Relaxed surfaces of InCuO2 (P63/mmc)

Miller indices refer to the conventional cell with roughly a = 3.3 Å, c = 11.6 Å. A slab's termination, or an adsorbate's site, needn't be the most stable one. Unless it was free, the lattice is the bulk crystal's, which may come from another functional.

A (10-10) slab (8 Cu, 8 In and 16 O atoms), relaxed in r2SCAN+rVV10:
32
Lattice="3.2923 0 0 0 11.5344 0 0 0 24.7944" pbc="T T F"
O 0 6.826 7.19
O 0 10.476 7.19
Cu 0 8.651 7.298
In 1.646 5.97 8.128
In 1.646 11.331 8.128
O 0 1.05 8.985
O 0 4.718 8.985
Cu 0 2.884 9.055
O 1.646 6.82 10.102
O 1.646 10.482 10.102
Cu 1.646 8.651 10.153
In 0 0.066 10.966
In 0 5.702 10.966
O 1.646 1.067 11.943
O 1.646 4.701 11.943
Cu 1.646 2.884 11.992
Cu 0 8.651 12.802
O 0 6.834 12.851
O 0 10.468 12.851
In 1.646 5.833 13.829
In 1.646 11.469 13.829
Cu 0 2.884 14.642
O 0 1.053 14.693
O 0 4.714 14.693
Cu 1.646 8.651 15.739
O 1.646 6.817 15.809
O 1.646 10.485 15.809
In 0 0.203 16.666
In 0 5.564 16.666
Cu 1.646 2.884 17.497
O 1.646 1.058 17.605
O 1.646 4.709 17.605

A (21-30) slab (20 Cu, 20 In and 40 O atoms), relaxed in r2SCAN+rVV10:
80
Lattice="8.7106 0 0 0 11.5344 0 0 0 24.7573" pbc="T T F"
O 0.742 6.82 7.181
O 0.742 10.482 7.181
Cu 0.822 8.651 7.32
In 2.41 0.001 7.681
In 2.41 5.766 7.681
O 4.107 1.078 7.844
O 4.107 4.689 7.844
Cu 3.941 2.884 7.954
O 6.25 6.846 8.273
O 6.25 10.455 8.273
Cu 6.292 8.651 8.411
In 8.089 6.037 8.661
In 8.089 11.265 8.661
O 1.08 1.056 8.993
O 1.08 4.711 8.993
Cu 1.059 2.884 9.094
O 3.103 6.831 9.39
O 3.103 10.471 9.39
Cu 3.064 8.651 9.46
In 5.001 0.038 9.565
In 5.001 5.729 9.565
O 6.886 1.058 9.981
Cu 6.944 2.884 10.019
O 6.886 4.709 9.981
O 0.045 6.838 10.526
O 0.045 10.464 10.526
Cu 0.068 8.651 10.596
In 1.879 0.062 10.803
In 1.879 5.705 10.803
O 3.77 1.061 11.091
Cu 3.765 2.884 11.108
O 3.77 4.706 11.091
O 5.609 6.815 11.432
Cu 5.628 8.651 11.407
O 5.609 10.486 11.432
In 7.433 0.04 11.861
In 7.433 5.727 11.861
O 0.604 1.067 12.218
O 0.604 4.701 12.218
Cu 0.611 2.884 12.252
O 2.507 6.834 12.54
Cu 2.5 8.651 12.505
O 2.507 10.468 12.54
In 4.389 5.807 12.896
In 4.389 11.495 12.896
O 6.212 1.048 13.325
O 6.212 4.719 13.325
Cu 6.194 2.884 13.351
Cu 8.056 8.651 13.65
O 8.052 6.828 13.666
O 8.052 10.474 13.666
In 1.232 5.829 13.954
In 1.232 11.473 13.954
O 3.066 1.07 14.231
Cu 3.043 2.884 14.161
O 3.066 4.697 14.231
Cu 4.878 8.651 14.739
O 4.935 6.825 14.777
O 4.935 10.476 14.777
In 6.82 5.806 15.193
In 6.82 11.496 15.193
Cu 0.047 2.884 15.297
O 0.008 1.064 15.367
O 0.008 4.703 15.367
Cu 2.052 8.651 15.663
O 2.031 6.823 15.764
O 2.031 10.478 15.764
In 3.733 0.27 16.096
In 3.733 5.498 16.096
Cu 5.53 2.884 16.347
O 5.571 1.079 16.485
O 5.571 4.688 16.485
Cu 7.88 8.651 16.803
O 7.715 6.845 16.913
O 7.715 10.457 16.913
In 0.701 5.768 17.077
In 0.701 11.533 17.077
Cu 2.289 2.884 17.437
O 2.369 1.053 17.576
O 2.369 4.715 17.576

A (11-20) slab (14 Cu, 14 In and 28 O atoms), relaxed in r2SCAN+rVV10:
56
Lattice="5.7024 0 0 0 11.5344 0 0 0 24.2169" pbc="T T F"
O 1.718 1.065 7.179
O 1.718 4.703 7.179
O 3.984 6.832 7.179
O 3.984 10.47 7.179
In 0 0 7.303
Cu 1.588 2.884 7.331
In 0 5.767 7.303
Cu 4.114 8.651 7.331
In 2.851 0 8.729
In 2.851 5.767 8.729
O 4.713 1.076 8.865
Cu 4.747 2.884 8.934
O 4.713 4.691 8.865
O 0.989 6.843 8.865
Cu 0.956 8.651 8.934
O 0.989 10.458 8.865
O 1.903 1.054 10.444
Cu 1.901 2.884 10.434
O 1.903 4.713 10.444
O 3.799 6.821 10.444
Cu 3.801 8.651 10.434
O 3.799 10.481 10.444
In 0 0 10.489
In 0 5.767 10.489
In 2.851 0 12.108
O 4.746 1.063 12.108
Cu 4.738 2.884 12.108
O 4.746 4.705 12.108
In 2.851 5.767 12.108
O 0.956 6.83 12.108
Cu 0.965 8.651 12.108
O 0.956 10.472 12.108
In 0 0 13.728
In 0 5.767 13.728
O 1.903 1.054 13.773
Cu 1.901 2.884 13.783
O 1.903 4.713 13.773
O 3.799 6.821 13.773
Cu 3.801 8.651 13.783
O 3.799 10.481 13.773
Cu 4.747 2.884 15.283
Cu 0.956 8.651 15.283
O 4.713 1.076 15.352
O 4.713 4.691 15.352
O 0.989 6.843 15.352
O 0.989 10.458 15.352
In 2.851 0 15.488
In 2.851 5.767 15.488
In 0 0 16.914
Cu 1.588 2.884 16.885
In 0 5.767 16.914
Cu 4.114 8.651 16.885
O 1.718 1.065 17.038
O 1.718 4.703 17.038
O 3.984 6.832 17.038
O 3.984 10.47 17.038

A (10-10) slab (12 Cu, 12 In and 24 O atoms), relaxed in r2SCAN+rVV10 with the first 16 atoms held:
48
Lattice="3.2923 0 0 0 11.5344 0 0 0 30.4968" pbc="T T F"
O 0 6.826 12.872
Cu 0 8.651 12.872
O 0 10.476 12.872
In 1.646 0 13.823
In 1.646 5.767 13.823
O 0 1.059 14.773
Cu 0 2.884 14.773
O 0 4.708 14.773
O 1.646 6.826 15.724
Cu 1.646 8.651 15.724
O 1.646 10.476 15.724
In 0 0 16.674
In 0 5.767 16.674
O 1.646 1.059 17.624
Cu 1.646 2.884 17.624
O 1.646 4.708 17.624
O 0 6.824 7.193
O 0 10.478 7.193
Cu 0 8.651 7.3
In 1.646 5.963 8.128
In 1.646 11.339 8.128
O 0 1.048 8.996
O 0 4.719 8.996
Cu 0 2.884 9.073
O 1.646 6.825 10.097
Cu 1.646 8.651 10.141
O 1.646 10.477 10.097
In 0 0.037 10.97
In 0 5.73 10.97
O 1.646 1.07 11.927
Cu 1.646 2.884 11.94
O 1.646 4.697 11.927
O 0 6.837 18.57
Cu 0 8.651 18.557
O 0 10.464 18.57
In 1.646 5.804 19.527
In 1.646 11.497 19.527
O 0 1.057 20.4
Cu 0 2.884 20.355
O 0 4.71 20.4
Cu 1.646 8.651 21.424
O 1.646 6.815 21.501
O 1.646 10.486 21.501
In 0 0.196 22.369
In 0 5.572 22.369
Cu 1.646 2.884 23.197
O 1.646 1.057 23.304
O 1.646 4.711 23.304
